Y3Co2Sn4 (P-6)

Y3Co2Sn4 was derived from Y3Co2In4 (P-6; itself a constructed crystal) by replacing In by Sn.

Our DFT code relaxed the cell in r2SCAN, with our DFT code's soft PAW datasets, plane waves to 500 eV, Gaussian smearing of 0.1 eV. A copy was also relaxed with the hybrid HSE06 (our DFT code), PBEsol (our DFT code) and the machine-learned potential PET-OMat-S.

Computing times, on virtual CPUs of a shared AMD EPYC server
Method | k-points | One run
r2SCAN (our DFT code) | 5×5×9 | 67 s on 1 CPU
r2SCAN (GPAW) | 5×5×9 | not given
PBEsol (our DFT code) | 5×5×9 | 33 s on 1 CPU
r2SCAN+rVV10 (our DFT code) | 5×5×9 | 38 s on 1 CPU
rMS-RPBEl (VASP) | 5×5×9 | not given
HSE06 (our DFT code) | 5×5×9 | 47 s on 8 CPUs
PET-OMat-S | n/a | under 1 s on 1 CPU
One run is the wall time to compute the 9-atom cell from scratch, at fixed geometry with those k-points, plus any analysis of its bands, orbitals and charges, which differs between methods.

The properties listed below are for a state with no moment on Co. HSE06 tends to make a metal's bands too wide and its moments too large, so a GGA is often nearer to measurement. The density of states is a broadened average over interpolated bands, and can be 20% or more from the value at the Fermi level itself.

The crystal is hexagonal, P-6 (No. 174), with a = 7.366 Å, c = 4.122 Å. Its sites are Co 1a (0, 0, 0), 1d (1/3, 2/3, 1/2); Y 3j (0.0221, 0.6058, 0); Sn 1f (2/3, 1/3, 1/2), 3k (0.0260, 0.2579, 1/2).

Method | Formation energy (eV/atom) | Volume per atom (Å³) | Bulk modulus (GPa) | Density of states at E_F (states/eV per atom)
r2SCAN | −0.519 | 21.52 | n/a | 0.29
HSE06 | −0.479 | 21.29 | n/a | 0.21
PBEsol | −0.608 | 20.90 | n/a | 0.34
PET-OMat-S | −0.535 | 21.86 | 82 | n/a

It has no band gap in r2SCAN. It has none in HSE06 either.

At 0 K, PET-OMat-S finds no imaginary vibration in a supercell of 18 atoms.